Relaxed structures: Im-3m Li(110) on P-31c Ti3O(0001)

11 cells of Li(110) on 4 of Ti3O(0001), with [1-15] along [1-100]; the film is strained by +1.7% and −4.6% in the plane and +1.5% along its normal. The learned potential PET-MAD placed the film on the substrate, for up to three pairs of terminations. DFT then relaxed up to 6 Å on each side of the interface, with the rest of the substrate held and the rest of the film rigid, and the same atoms of each slab alone.

The interface (Li55O24Ti72), relaxed in r2SCAN+rVV10:
151
Lattice="0 8.8802 0 -10.2539 0 0 0 0 38.4" pbc="T T F"
Ti -9.409 1.479 7.267
Ti -4.282 1.479 7.267
Ti -6.833 2.955 7.262
Ti -1.706 2.955 7.262
Ti -9.409 4.431 7.265
Ti -4.282 4.431 7.265
Ti -6.846 5.919 7.267
Ti -1.719 5.919 7.267
Ti -9.396 7.395 7.262
Ti -4.27 7.395 7.262
Ti -6.846 8.871 7.265
Ti -1.719 8.871 7.265
Ti -8.562 0.023 9.452
Ti -3.435 0.023 9.452
Ti -6.001 1.448 9.453
Ti -0.874 1.448 9.453
Ti -8.514 2.958 9.451
Ti -3.387 2.958 9.451
Ti -5.999 4.463 9.452
Ti -0.872 4.463 9.452
Ti -8.564 5.888 9.453
Ti -3.437 5.888 9.453
Ti -5.95 7.397 9.451
Ti -0.823 7.397 9.451
O -7.693 1.478 10.685
O -2.566 1.478 10.685
O -7.692 4.438 10.685
O -2.565 4.438 10.685
O -5.13 5.918 10.685
O -0.003 5.918 10.685
O -5.129 8.879 10.685
O -0.002 8.879 10.685
Ti -6.823 0.025 11.945
Ti -1.696 0.025 11.945
Ti -9.384 1.452 11.945
Ti -4.257 1.452 11.945
Ti -6.868 2.959 11.945
Ti -1.741 2.959 11.945
Ti -9.386 4.465 11.945
Ti -4.259 4.465 11.945
Ti -6.821 5.892 11.945
Ti -1.694 5.892 11.945
Ti -9.431 7.399 11.945
Ti -4.304 7.399 11.945
Ti -5.954 1.482 14.152
Ti -0.827 1.482 14.152
Ti -8.561 2.983 14.152
Ti -3.434 2.983 14.152
Ti -5.993 4.415 14.152
Ti -0.866 4.415 14.152
Ti -8.517 5.923 14.152
Ti -3.39 5.923 14.152
Ti -5.997 7.423 14.152
Ti -0.871 7.423 14.152
Ti -8.557 8.855 14.152
Ti -3.43 8.855 14.152
O -0.002 0.001 15.402
O -5.124 2.96 15.399
O 0 2.962 15.403
O -7.692 4.442 15.398
O -2.561 4.442 15.402
O -7.692 7.401 15.402
O -2.564 7.401 15.405
O -5.126 8.879 15.402
Ti -6.827 2.98 16.644
Ti -9.429 1.48 16.66
Ti -4.296 1.48 16.659
Ti -1.691 2.988 16.664
Ti -9.387 4.419 16.665
Ti -4.256 4.415 16.658
Ti -6.865 5.923 16.663
Ti -1.736 5.924 16.667
Ti -9.388 7.423 16.659
Ti -4.261 7.425 16.667
Ti -6.823 8.854 16.662
Ti -1.698 8.855 16.669
Ti -6.013 1.449 18.837
Ti -8.509 2.957 18.849
Ti -6.007 4.464 18.836
Ti -8.563 0.034 18.853
Ti -3.453 0.032 18.875
Ti -0.881 1.452 18.863
Ti -3.381 2.961 18.856
Ti -0.876 4.484 18.865
Ti -8.562 5.888 18.863
Ti -3.453 5.895 18.865
Ti -5.913 7.393 18.897
Ti -0.799 7.403 18.862
O -5.156 0.052 19.988
O -7.691 1.476 20.045
O -7.689 4.43 20.048
O -5.149 5.862 19.986
O -10.249 0.012 20.058
O -2.579 1.483 20.067
O -2.571 4.462 20.063
O -10.249 5.922 20.068
Li -6.73 0.074 21.162
Li -1.603 0.201 21.189
Li -4.209 1.256 21.187
Li -9.298 1.354 21.172
Li -6.972 2.936 21.163
Li -1.933 2.986 21.185
Li -9.308 4.567 21.187
Li -4.171 4.682 21.174
Li -6.707 5.753 21.157
Li -1.606 5.803 21.198
Li -9.547 7.407 21.196
Li -4.187 7.397 23.36
Li -0.438 2.602 23.716
Li -5.214 4.067 23.829
Li -8.893 0.158 23.936
Li -7.12 6.692 23.862
Li -1.433 8.141 23.91
Li -6.091 1.044 23.958
Li -3.211 1.778 23.959
Li -8 3.429 23.957
Li -2.402 4.925 23.983
Li -9.875 5.813 23.955
Li -3.654 0.119 26.344
Li -0.857 0.927 26.344
Li -8.315 1.734 26.344
Li -5.518 2.541 26.344
Li -2.722 3.349 26.344
Li -10.179 4.156 26.344
Li -7.383 4.963 26.344
Li -4.586 5.77 26.344
Li -1.79 6.578 26.344
Li -9.247 7.385 26.344
Li -6.45 8.192 26.344
Li -8.78 0.121 28.785
Li -5.984 0.929 28.785
Li -3.188 1.736 28.785
Li -0.391 2.543 28.785
Li -7.848 3.351 28.785
Li -5.052 4.158 28.785
Li -2.255 4.965 28.785
Li -9.713 5.772 28.785
Li -6.916 6.58 28.785
Li -4.12 7.387 28.785
Li -1.323 8.194 28.785
Li -3.654 0.121 31.173
Li -0.857 0.928 31.173
Li -8.315 1.735 31.173
Li -5.518 2.543 31.173
Li -2.722 3.35 31.173
Li -10.179 4.157 31.173
Li -7.383 4.965 31.173
Li -4.586 5.772 31.173
Li -1.79 6.579 31.173
Li -9.247 7.386 31.173
Li -6.45 8.194 31.173

The strained slab of Im-3m Li(110) alone (Li55), relaxed in r2SCAN+rVV10:
55
Lattice="0 8.8802 0 -10.2539 0 0 0 0 23.04" pbc="T T F"
Li -4.194 0.24 6.708
Li -1.392 1.045 6.698
Li -8.846 1.851 6.69
Li -6.051 2.655 6.691
Li -3.259 3.465 6.697
Li -0.459 4.27 6.687
Li -7.913 5.079 6.702
Li -5.118 5.886 6.697
Li -2.329 6.702 6.709
Li -9.79 7.505 6.695
Li -6.989 8.303 6.695
Li -9.06 0.182 9.084
Li -6.263 0.99 9.088
Li -3.468 1.8 9.088
Li -0.676 2.609 9.087
Li -8.129 3.401 9.09
Li -5.33 4.215 9.088
Li -2.532 5.027 9.09
Li -9.986 5.836 9.084
Li -7.19 6.639 9.091
Li -4.398 7.446 9.095
Li -1.604 8.267 9.095
Li -3.647 0.118 11.524
Li -0.851 0.925 11.524
Li -8.308 1.732 11.524
Li -5.512 2.54 11.524
Li -2.715 3.347 11.524
Li -10.173 4.154 11.524
Li -7.376 4.962 11.524
Li -4.58 5.769 11.524
Li -1.783 6.576 11.524
Li -9.24 7.383 11.524
Li -6.444 8.191 11.524
Li -8.774 0.12 13.965
Li -5.978 0.927 13.965
Li -3.181 1.735 13.965
Li -0.385 2.542 13.965
Li -7.842 3.349 13.965
Li -5.045 4.156 13.965
Li -2.249 4.964 13.965
Li -9.706 5.771 13.965
Li -6.91 6.578 13.965
Li -4.113 7.386 13.965
Li -1.317 8.193 13.965
Li -3.647 0.119 16.353
Li -0.851 0.927 16.353
Li -8.308 1.734 16.353
Li -5.512 2.541 16.353
Li -2.715 3.349 16.353
Li -10.172 4.156 16.353
Li -7.376 4.963 16.353
Li -4.58 5.77 16.353
Li -1.783 6.578 16.353
Li -9.24 7.385 16.353
Li -6.444 8.192 16.353

The interface (Li55O24Ti72), relaxed in r2SCAN+rVV10:
151
Lattice="0 8.8802 0 -10.2539 0 0 0 0 38.4" pbc="T T F"
O -7.697 1.48 6.718
O -2.57 1.48 6.718
O -7.695 4.439 6.719
O -2.568 4.439 6.719
O -5.133 5.92 6.718
O -0.006 5.92 6.718
O -5.132 8.879 6.719
O -0.005 8.879 6.719
Ti -6.805 0.066 7.665
Ti -1.678 0.066 7.665
Ti -9.366 1.416 7.666
Ti -4.239 1.416 7.666
Ti -6.912 2.962 7.664
Ti -1.785 2.962 7.664
Ti -9.368 4.506 7.665
Ti -4.242 4.506 7.665
Ti -6.802 5.856 7.666
Ti -1.675 5.856 7.666
Ti -9.476 7.402 7.664
Ti -4.348 7.402 7.664
Ti -5.958 1.481 9.93
Ti -0.831 1.481 9.93
Ti -8.557 2.976 9.928
Ti -3.431 2.976 9.928
Ti -5.992 4.416 9.927
Ti -0.865 4.416 9.927
Ti -8.521 5.921 9.93
Ti -3.394 5.921 9.93
Ti -5.994 7.416 9.928
Ti -0.867 7.416 9.928
Ti -8.556 8.856 9.927
Ti -3.429 8.856 9.927
O -5.127 2.959 11.166
O 0 2.959 11.166
O -7.692 4.439 11.159
O -2.565 4.439 11.159
O -7.69 7.399 11.166
O -2.563 7.399 11.166
O -5.129 8.879 11.159
O -0.002 8.879 11.159
Ti -9.427 1.482 12.419
Ti -4.3 1.482 12.419
Ti -6.82 2.983 12.419
Ti -1.693 2.983 12.419
Ti -9.387 4.415 12.419
Ti -4.261 4.415 12.419
Ti -6.864 5.923 12.419
Ti -1.737 5.923 12.419
Ti -9.383 7.423 12.419
Ti -4.256 7.423 12.419
Ti -6.824 8.855 12.419
Ti -1.697 8.855 12.419
Ti -8.56 0.025 14.635
Ti -3.436 0.031 14.632
Ti -6 1.458 14.632
Ti -0.875 1.451 14.633
Ti -8.517 2.958 14.631
Ti -3.393 2.959 14.636
Ti -5.997 4.474 14.633
Ti -0.873 4.464 14.634
Ti -8.567 5.892 14.629
Ti -3.434 5.897 14.636
Ti -5.954 7.404 14.632
Ti -0.83 7.394 14.634
O -5.13 0.004 15.885
O -7.688 1.486 15.878
O -2.568 1.475 15.882
O -7.692 4.447 15.88
O -2.564 4.435 15.885
O -5.126 5.932 15.881
O -0.003 5.912 15.88
O -0.001 8.873 15.882
Ti -6.827 0.041 17.146
Ti -1.691 0.018 17.144
Ti -9.382 1.448 17.134
Ti -4.263 1.459 17.147
Ti -1.742 2.944 17.143
Ti -6.856 2.979 17.137
Ti -9.387 4.451 17.137
Ti -4.256 4.48 17.144
Ti -6.821 5.912 17.136
Ti -9.433 7.388 17.139
Ti -4.288 7.412 17.146
Ti -1.693 5.877 17.152
Ti -3.393 0.052 19.339
Ti -6.021 1.515 19.332
Ti -0.829 1.48 19.333
Ti -8.534 2.926 19.32
Ti -3.45 2.977 19.335
Ti -0.857 4.389 19.334
Ti -5.965 4.489 19.331
Ti -8.536 5.879 19.309
Ti -5.97 7.449 19.317
Ti -0.87 7.362 19.348
Ti -8.58 8.824 19.327
Ti -3.414 5.967 19.358
Li -7.8 0.635 21.921
Li -4.98 1.358 21.909
Li -2.265 2.219 21.881
Li -9.791 3.057 21.894
Li -6.996 3.766 21.902
Li -4.178 4.571 21.868
Li -1.41 5.493 21.886
Li -3.253 7.799 21.913
Li -0.416 8.722 21.887
Li -8.886 6.311 21.96
Li -6.063 6.926 21.968
Li -2.729 0.586 24.426
Li -10.183 1.402 24.441
Li -4.622 2.998 24.433
Li -1.823 3.812 24.422
Li -9.282 4.618 24.439
Li -3.696 6.212 24.443
Li -0.894 7.053 24.439
Li -5.539 8.646 24.431
Li -7.4 2.2 24.472
Li -6.495 5.396 24.469
Li -8.336 7.859 24.453
Li -7.836 0.569 26.915
Li -5.039 1.376 26.915
Li -2.243 2.183 26.915
Li -9.7 2.99 26.915
Li -6.904 3.798 26.915
Li -4.107 4.605 26.915
Li -1.31 5.412 26.915
Li -8.768 6.22 26.915
Li -5.971 7.027 26.915
Li -3.175 7.834 26.915
Li -0.378 8.641 26.915
Li -2.708 0.571 29.356
Li -10.166 1.378 29.356
Li -7.369 2.185 29.356
Li -4.573 2.993 29.356
Li -1.776 3.8 29.356
Li -9.234 4.607 29.356
Li -6.437 5.414 29.356
Li -3.641 6.222 29.356
Li -0.844 7.029 29.356
Li -8.302 7.836 29.356
Li -5.505 8.643 29.356
Li -7.836 0.57 31.744
Li -5.039 1.377 31.744
Li -2.243 2.185 31.744
Li -9.7 2.992 31.744
Li -6.904 3.799 31.744
Li -4.107 4.606 31.744
Li -1.31 5.414 31.744
Li -8.768 6.221 31.744
Li -5.971 7.028 31.744
Li -3.175 7.836 31.744
Li -0.378 8.643 31.744
